Relaxed structures: P4/mmm Sr2Nb5O9(001) on Fm-3m MgO(100)

1 cell of Sr2Nb5O9(001) on 2 of MgO(100), with [010] along [001]; the film is strained by +1.1% and +1.1% in the plane and −0.5% along its normal. The learned potential PET-MAD placed the film on the substrate, for up to three pairs of terminations. DFT then relaxed up to 6 Å on each side of the interface, with the rest of the substrate held and the rest of the film rigid, and the same atoms of each slab alone.

The interface (18 Mg, 5 Nb, 27 O and 2 Sr atoms), relaxed in r2SCAN+rVV10:
52
Lattice="2.9591 2.9591 0 -2.9591 2.9591 0 0 0 43.2" pbc="T T F"
O 1.477 1.479 7.111
Mg -0.003 2.959 7.127
Mg 2.956 2.959 7.127
O 1.477 4.438 7.111
Mg 1.477 1.479 9.215
O -0.003 2.958 9.234
O 2.956 2.959 9.234
Mg 1.477 4.439 9.215
O 1.478 1.479 11.327
Mg -0.002 2.959 11.309
Mg 2.957 2.959 11.309
O 1.478 4.438 11.327
O 0 0 13.409
Mg -1.48 1.48 13.409
Mg 1.48 1.48 13.409
O 0 2.959 13.409
Mg 0 0 15.502
O -1.48 1.48 15.502
O 1.48 1.48 15.502
Mg 0 2.959 15.502
O 0 0 17.594
Mg -1.48 1.48 17.594
Mg 1.48 1.48 17.594
O 0 2.959 17.594
Mg 0 0 19.694
O -1.479 1.48 19.695
O 1.48 1.48 19.691
Mg 0 2.959 19.694
Mg -1.479 1.479 21.777
O -2.959 2.959 21.797
O 0 2.959 21.797
Mg -1.479 4.439 21.803
O -1.479 4.438 23.815
Mg -2.958 2.959 23.92
Mg 0.001 2.959 23.92
O -1.479 1.479 24.014
O -2.958 2.959 26.082
O 0.001 2.959 26.082
Nb -1.479 1.479 26.218
Nb -2.958 2.959 28.159
Nb 0.002 2.959 28.159
O -1.478 4.438 28.219
Nb 1.48 4.437 30.139
O -2.957 2.959 30.312
O 0 2.957 30.312
Sr -1.465 4.448 31.975
O 1.468 4.427 32.22
Nb -1.47 1.487 34.17
O -2.947 2.97 34.17
O 0.001 2.957 34.17
Sr -1.447 4.46 35.737
O 1.441 4.408 36.104

The strained slab of P4/mmm Sr2Nb5O9(001) alone (5 Nb, 9 O and 2 Sr atoms), relaxed in r2SCAN+rVV10:
16
Lattice="2.9591 2.9591 0 -2.9591 2.9591 0 0 0 23.04" pbc="T T F"
O -2.953 2.956 6.531
O 0.004 2.957 6.531
Nb -1.474 1.476 6.629
Nb -2.954 2.955 8.571
Nb 0.006 2.956 8.572
O -1.475 4.435 8.661
Nb 1.483 4.434 10.584
O -2.954 2.956 10.742
O 0.003 2.954 10.742
Sr -1.463 4.444 12.408
O 1.47 4.424 12.653
Nb -1.467 1.484 14.604
O -2.944 2.967 14.604
O 0.003 2.954 14.603
Sr -1.444 4.457 16.17
O 1.444 4.404 16.538

The interface (18 Mg, 5 Nb, 27 O and 2 Sr atoms), relaxed in r2SCAN+rVV10:
52
Lattice="2.9591 2.9591 0 -2.9591 2.9591 0 0 0 43.2" pbc="T T F"
O 1.477 1.479 6.995
Mg -0.003 2.959 7.011
Mg 2.956 2.959 7.011
O 1.477 4.438 6.995
Mg 1.477 1.479 9.099
O -0.003 2.958 9.118
O 2.956 2.959 9.118
Mg 1.477 4.439 9.099
O 1.478 1.479 11.211
Mg -0.002 2.959 11.194
Mg 2.957 2.959 11.194
O 1.478 4.438 11.211
O 0 0 13.294
Mg -1.48 1.48 13.294
Mg 1.48 1.48 13.294
O 0 2.959 13.294
Mg 0 0 15.386
O -1.48 1.48 15.386
O 1.48 1.48 15.386
Mg 0 2.959 15.386
O 0 0 17.479
Mg -1.48 1.48 17.479
Mg 1.48 1.48 17.479
O 0 2.959 17.479
O -1.478 1.481 19.582
O 1.478 1.478 19.583
Mg 0.001 2.96 19.589
Mg 2.957 2.957 19.566
Mg -1.474 1.485 21.69
Mg 1.472 1.471 21.686
O 0.005 2.964 21.696
O 2.953 2.953 21.659
Mg 2.934 2.934 23.617
O -1.46 1.499 23.83
O 1.455 1.454 23.896
Mg 0.032 2.991 24.066
O 0.182 3.141 26.181
Sr 0.565 0.565 26.498
O -1.114 1.845 28.127
O 1.925 1.925 28.087
Nb 0.434 3.393 28.107
O 0.321 3.28 30.026
Sr -2.615 3.3 30.311
O -1.152 4.764 31.949
O -1.153 1.804 31.95
Nb 0.328 3.284 32.108
O -2.632 3.282 34.022
Nb -1.154 1.805 34.135
Nb -1.147 4.758 34.133
Nb 0.33 3.291 36.064
O -1.154 1.806 36.183
O -1.15 4.766 36.182

The strained slab of P4/mmm Sr2Nb5O9(001) alone (5 Nb, 9 O and 2 Sr atoms), relaxed in r2SCAN+rVV10:
16
Lattice="2.9591 2.9591 0 -2.9591 2.9591 0 0 0 23.04" pbc="T T F"
O 0.24 3.396 6.518
Sr -2.473 3.127 6.858
O -1.053 1.719 8.421
Nb 0.415 3.203 8.438
O -1.118 4.736 8.444
O 0.328 3.302 10.374
Sr -2.609 3.271 10.683
O -1.145 1.81 12.301
O -1.143 4.77 12.3
Nb 0.337 3.29 12.459
O -2.623 3.288 14.373
Nb -1.145 1.811 14.486
Nb -1.138 4.764 14.484
Nb 0.339 3.297 16.415
O -1.145 1.812 16.535
O -1.142 4.772 16.534
